Relaxed structures from a DFT study of the etch step (*Ge)2SiF2 + HF(g) → (*Ge)SiF3 + *GeH (HF breaking the Si-Ge back bond; once the site has reacted with 1 HF) on Si0.5Ge0.5(100)-(2×1), with one H on each dimer atom

They can include metastable forms and reference structures, such as a clean host or a free molecule. Learned potentials proposed many of the starting structures, and made any amorphous part.

A slab (F2Ge28H24Si28), relaxed in r2SCAN+rVV10 with the first 32 atoms held:
82
Lattice="11.0667 0 0 0 11.0667 0 0 0 25" pbc="T T F"
H 3.598 0.842 6.015
H 9.121 0.841 6.005
H 4.704 1.916 6.021
H 10.257 1.954 6.036
H 0.807 3.582 6.037
H 6.372 3.599 6.016
H 1.93 4.685 6.029
H 7.483 4.721 6.046
H 9.133 6.326 6.044
H 3.584 6.371 6
H 4.724 7.489 6.036
H 10.237 7.505 6.044
H 0.831 9.102 6.049
H 6.342 9.119 6.042
H 1.928 10.234 6.016
H 7.467 10.225 6.018
Ge 2.767 0 6.959
Ge 8.3 0 6.959
Si 0 2.767 6.959
Ge 5.533 2.767 6.959
Ge 2.767 5.533 6.959
Si 8.3 5.533 6.959
Si 0 8.3 6.959
Si 5.533 8.3 6.959
Si 1.383 1.383 8.343
Ge 6.917 1.383 8.343
Si 4.15 4.15 8.343
Ge 9.683 4.15 8.343
Si 1.383 6.917 8.343
Si 6.917 6.917 8.343
Ge 4.15 9.683 8.343
Ge 9.683 9.683 8.343
Si 2.726 2.806 9.674
Si 0.054 5.509 9.703
Ge 5.55 5.527 9.72
Ge 2.733 8.286 9.742
Si 8.255 8.307 9.69
Si 5.55 11.046 9.714
Ge 0.005 0.027 9.758
Ge 8.325 2.762 9.787
Ge 4.118 1.382 10.984
Ge 9.665 6.897 10.982
Si 1.371 4.126 11.136
Si 6.955 4.19 11.102
Si 1.367 9.677 11.099
Si 9.718 1.4 11.18
Ge 4.161 6.919 11.175
Ge 6.904 9.67 11.174
Ge 5.538 2.78 12.363
Si 8.316 5.588 12.417
Ge 11.001 8.289 12.426
Si 2.763 11.051 12.357
Si 0.034 2.731 12.545
Ge 8.356 0.028 12.598
Ge 2.761 5.499 12.585
Si 5.506 8.29 12.608
Si 1.463 1.287 13.82
Ge 9.638 4.177 13.841
Si 4.082 9.771 13.828
Ge 6.834 1.438 13.919
Ge 4.227 4.075 13.945
Si 6.952 6.872 13.857
Ge 1.339 6.987 13.927
Si 9.749 9.658 13.921
Si 4.999 0.456 15.091
Ge 3.267 2.172 15.14
Si 6.06 5.08 15.118
Ge 2.271 8.893 15.135
Si 0.506 10.603 15.078
Ge 7.766 3.317 15.167
Si 0.073 5.431 15.186
Ge 8.169 8.425 15.22
H 7.121 9.457 15.669
F 1.11 4.385 15.82
H 5.342 0.052 16.486
H 5.717 5.477 16.515
F 10.422 6.063 16.464
H 8.745 7.804 16.486
H 0.172 11.016 16.472
H 2.873 2.479 16.588
H 8.18 2.974 16.605
H 2.671 8.547 16.577

A slab (F3Ge28H25Si28), relaxed in r2SCAN+rVV10 with the first 32 atoms held:
84
Lattice="11.0667 0 0 0 11.0667 0 0 0 25" pbc="T T F"
H 3.598 0.842 6.015
H 9.121 0.841 6.005
H 4.704 1.916 6.021
H 10.257 1.954 6.036
H 0.807 3.582 6.037
H 6.372 3.599 6.016
H 1.93 4.685 6.029
H 7.483 4.721 6.046
H 9.133 6.326 6.044
H 3.584 6.371 6
H 4.724 7.489 6.036
H 10.237 7.505 6.044
H 0.831 9.102 6.049
H 6.342 9.119 6.042
H 1.928 10.234 6.016
H 7.467 10.225 6.018
Ge 2.767 0 6.959
Ge 8.3 0 6.959
Si 0 2.767 6.959
Ge 5.533 2.767 6.959
Ge 2.767 5.533 6.959
Si 8.3 5.533 6.959
Si 0 8.3 6.959
Si 5.533 8.3 6.959
Si 1.383 1.383 8.343
Ge 6.917 1.383 8.343
Si 4.15 4.15 8.343
Ge 9.683 4.15 8.343
Si 1.383 6.917 8.343
Si 6.917 6.917 8.343
Ge 4.15 9.683 8.343
Ge 9.683 9.683 8.343
Si 2.726 2.804 9.674
Si 0.054 5.507 9.703
Ge 5.552 5.526 9.719
Ge 2.732 8.287 9.741
Si 8.255 8.306 9.69
Si 5.55 11.046 9.715
Ge 0.003 0.031 9.758
Ge 8.326 2.762 9.788
Ge 4.117 1.381 10.986
Ge 9.663 6.894 10.98
Si 1.367 4.119 11.136
Si 6.956 4.19 11.104
Si 1.367 9.683 11.095
Si 9.717 1.402 11.186
Ge 4.163 6.921 11.17
Ge 6.907 9.672 11.174
Ge 5.54 2.777 12.363
Si 8.319 5.585 12.423
Ge 10.995 8.296 12.414
Si 2.761 11.053 12.361
Ge 8.358 0.028 12.605
Si 0.034 2.727 12.558
Ge 2.764 5.491 12.57
Si 5.509 8.291 12.604
Si 1.454 1.273 13.836
Si 4.088 9.771 13.825
Ge 6.838 1.445 13.925
Ge 4.227 4.075 13.939
Ge 9.635 4.171 13.858
Si 6.95 6.873 13.856
Ge 1.354 6.998 13.892
Si 9.751 9.654 13.927
Si 5.003 0.455 15.092
Ge 3.27 2.17 15.133
Si 6.054 5.083 15.115
Ge 2.281 8.884 15.125
Si 0.51 10.58 15.095
Ge 7.759 3.323 15.186
Si 0.049 5.497 15.159
Ge 8.145 8.444 15.217
H 7.087 9.492 15.6
F 1.106 4.492 15.888
F 10.383 6.155 16.415
H 5.336 0.057 16.49
H 5.699 5.486 16.508
H 8.674 7.862 16.52
H 0.191 10.937 16.502
H 2.877 2.492 16.582
H 8.15 2.984 16.626
H 0.41 3.082 16.604
H 2.681 8.51 16.559
F 10.85 2.408 16.753

A slab (F3Ge28H25Si28), relaxed in r2SCAN+rVV10 with the first 32 atoms held:
84
Lattice="11.0667 0 0 0 11.0667 0 0 0 25" pbc="T T F"
H 3.598 0.842 6.015
H 9.121 0.841 6.005
H 4.704 1.916 6.021
H 10.257 1.954 6.036
H 0.807 3.582 6.037
H 6.372 3.599 6.016
H 1.93 4.685 6.029
H 7.483 4.721 6.046
H 9.133 6.326 6.044
H 3.584 6.371 6
H 4.724 7.489 6.036
H 10.237 7.505 6.044
H 0.831 9.102 6.049
H 6.342 9.119 6.042
H 1.928 10.234 6.016
H 7.467 10.225 6.018
Ge 2.767 0 6.959
Ge 8.3 0 6.959
Si 0 2.767 6.959
Ge 5.533 2.767 6.959
Ge 2.767 5.533 6.959
Si 8.3 5.533 6.959
Si 0 8.3 6.959
Si 5.533 8.3 6.959
Si 1.383 1.383 8.343
Ge 6.917 1.383 8.343
Si 4.15 4.15 8.343
Ge 9.683 4.15 8.343
Si 1.383 6.917 8.343
Si 6.917 6.917 8.343
Ge 4.15 9.683 8.343
Ge 9.683 9.683 8.343
Si 2.724 2.806 9.674
Si 0.054 5.508 9.703
Ge 5.553 5.526 9.722
Ge 2.734 8.286 9.742
Si 8.254 8.306 9.689
Si 5.548 11.048 9.714
Ge 0.005 0.028 9.757
Ge 8.327 2.761 9.788
Ge 4.113 1.381 10.984
Ge 9.664 6.897 10.98
Si 1.367 4.122 11.138
Si 6.96 4.19 11.105
Si 1.37 9.682 11.096
Si 9.72 1.4 11.183
Ge 4.161 6.917 11.175
Ge 6.905 9.671 11.17
Ge 5.532 2.783 12.359
Si 8.325 5.586 12.424
Ge 10.997 8.298 12.415
Si 2.759 11.055 12.363
Ge 8.359 0.024 12.597
Si 0.036 2.723 12.556
Ge 2.752 5.501 12.581
Si 5.507 8.294 12.602
Si 1.459 1.28 13.84
Si 6.953 6.879 13.849
Si 4.084 9.769 13.825
Ge 6.822 1.425 13.908
Ge 4.212 4.069 13.941
Ge 9.657 4.181 13.859
Ge 1.328 6.997 13.91
Si 9.753 9.658 13.922
Si 4.995 0.451 15.094
Ge 7.732 3.335 15.123
Si 6.035 5.099 15.104
Ge 2.275 8.884 15.126
Si 0.511 10.588 15.092
Ge 3.265 2.168 15.153
Si 0.125 5.415 15.194
Ge 8.2 8.395 15.222
F 1.266 4.427 15.724
H 7.172 9.403 15.761
H 8.83 7.713 16.431
H 5.356 0.043 16.483
H 5.714 5.479 16.511
F 10.512 5.971 16.525
H 0.187 10.956 16.496
H 2.88 2.479 16.601
H 8.089 2.997 16.601
H 2.678 8.521 16.562
F 10.603 2.458 16.723
H 9.686 2.633 16.765

A slab (F3Ge28H25Si28), relaxed in r2SCAN+rVV10 with the first 32 atoms held:
84
Lattice="11.0667 0 0 0 11.0667 0 0 0 25" pbc="T T F"
H 3.598 0.842 6.015
H 9.121 0.841 6.005
H 4.704 1.916 6.021
H 10.257 1.954 6.036
H 0.807 3.582 6.037
H 6.372 3.599 6.016
H 1.93 4.685 6.029
H 7.483 4.721 6.046
H 9.133 6.326 6.044
H 3.584 6.371 6
H 4.724 7.489 6.036
H 10.237 7.505 6.044
H 0.831 9.102 6.049
H 6.342 9.119 6.042
H 1.928 10.234 6.016
H 7.467 10.225 6.018
Ge 2.767 0 6.959
Ge 8.3 0 6.959
Si 0 2.767 6.959
Ge 5.533 2.767 6.959
Ge 2.767 5.533 6.959
Si 8.3 5.533 6.959
Si 0 8.3 6.959
Si 5.533 8.3 6.959
Si 1.383 1.383 8.343
Ge 6.917 1.383 8.343
Si 4.15 4.15 8.343
Ge 9.683 4.15 8.343
Si 1.383 6.917 8.343
Si 6.917 6.917 8.343
Ge 4.15 9.683 8.343
Ge 9.683 9.683 8.343
Si 2.725 2.807 9.674
Si 0.055 5.509 9.704
Ge 5.55 5.526 9.719
Ge 2.734 8.285 9.743
Si 8.255 8.307 9.689
Si 5.549 11.047 9.714
Ge 0.006 0.025 9.759
Ge 8.325 2.761 9.787
Ge 4.119 1.386 10.984
Ge 9.664 6.897 10.98
Si 1.374 4.129 11.138
Si 6.951 4.187 11.1
Si 1.367 9.673 11.102
Si 9.72 1.401 11.181
Ge 4.162 6.917 11.176
Ge 6.903 9.669 11.171
Ge 5.534 2.784 12.369
Si 8.307 5.59 12.409
Ge 11.003 8.279 12.432
Si 2.76 11.057 12.352
Si 0.033 2.738 12.544
Ge 8.353 0.027 12.594
Ge 2.77 5.495 12.592
Si 5.509 8.287 12.607
Si 1.467 1.299 13.819
Ge 9.629 4.186 13.83
Si 4.093 9.782 13.816
Ge 6.836 1.437 13.916
Si 6.95 6.869 13.859
Ge 1.336 6.967 13.939
Si 9.743 9.656 13.915
Ge 4.233 4.078 13.963
Si 5.003 0.459 15.092
Si 6.069 5.077 15.131
Ge 2.256 8.918 15.092
Si 0.49 10.621 15.068
Ge 3.27 2.174 15.15
Ge 7.772 3.315 15.161
Si 0.086 5.387 15.194
Ge 8.19 8.4 15.223
F 1.072 4.253 15.742
H 7.156 9.415 15.738
H 8.813 7.741 16.448
H 5.348 0.039 16.482
H 5.761 5.47 16.533
F 10.494 5.997 16.512
H 0.172 11.014 16.472
H 2.876 2.47 16.599
H 8.2 2.966 16.594
H 2.666 8.615 16.563
F 3.065 6.019 16.723
H 2.963 6.946 16.761

A slab (F3Ge28H25Si28), relaxed in r2SCAN+rVV10 with the first 32 atoms held:
84
Lattice="11.0667 0 0 0 11.0667 0 0 0 25" pbc="T T F"
H 3.598 0.842 6.015
H 9.121 0.841 6.006
H 4.704 1.916 6.021
H 10.257 1.954 6.036
H 0.807 3.582 6.037
H 6.372 3.599 6.017
H 1.93 4.685 6.029
H 7.483 4.721 6.046
H 9.133 6.326 6.044
H 3.584 6.371 6
H 4.724 7.488 6.036
H 10.237 7.505 6.044
H 0.831 9.102 6.049
H 6.342 9.119 6.042
H 1.928 10.234 6.017
H 7.467 10.225 6.018
Ge 2.767 0 6.959
Ge 8.3 0 6.959
Si 0 2.767 6.959
Ge 5.533 2.767 6.959
Ge 2.767 5.533 6.959
Si 8.3 5.533 6.959
Si 0 8.3 6.959
Si 5.533 8.3 6.959
Si 1.383 1.383 8.343
Ge 6.917 1.383 8.343
Si 4.15 4.15 8.343
Ge 9.683 4.15 8.343
Si 1.383 6.917 8.343
Si 6.917 6.917 8.343
Ge 4.15 9.683 8.343
Ge 9.683 9.683 8.343
Si 2.724 2.813 9.673
Si 0.054 5.513 9.704
Ge 5.535 5.533 9.7
Ge 2.731 8.286 9.747
Si 8.262 8.31 9.691
Si 5.551 11.047 9.712
Ge 0.01 0.013 9.778
Ge 8.331 2.751 9.785
Ge 4.108 1.379 10.974
Ge 9.658 6.887 10.988
Si 1.38 4.142 11.139
Si 6.914 4.169 11.054
Si 1.36 9.641 11.138
Si 9.734 1.41 11.2
Ge 4.175 6.93 11.172
Ge 6.917 9.679 11.17
Si 8.241 5.573 12.346
Ge 5.537 2.764 12.356
Si 2.755 11.062 12.351
Ge 10.986 8.234 12.494
Ge 8.37 0.025 12.609
Si 0.048 2.766 12.564
Ge 2.794 5.5 12.585
Si 5.518 8.31 12.603
Si 1.471 1.305 13.826
Ge 9.567 4.202 13.761
Si 6.945 6.868 13.834
Si 4.124 9.824 13.803
Ge 6.865 1.462 13.921
Ge 4.246 4.067 13.943
Ge 1.434 6.991 13.982
Si 9.751 9.653 13.951
H 10.302 5.303 14.549
Si 5.043 0.476 15.088
Ge 3.29 2.168 15.147
Si 6.058 5.092 15.118
Ge 2.336 8.964 15.112
Si 0.523 10.616 15.077
Ge 7.778 3.35 15.166
Ge 8.288 8.273 15.234
F 0.92 4.113 15.8
Si 1.117 5.686 15.932
H 7.322 9.171 16.02
H 9.065 7.434 16.248
H 5.382 0.039 16.473
H 5.704 5.499 16.508
H 0.202 11.021 16.477
H 2.908 2.481 16.596
H 8.221 2.997 16.591
H 2.728 8.633 16.558
F 2.519 5.799 16.673
F 0.037 6.187 16.973
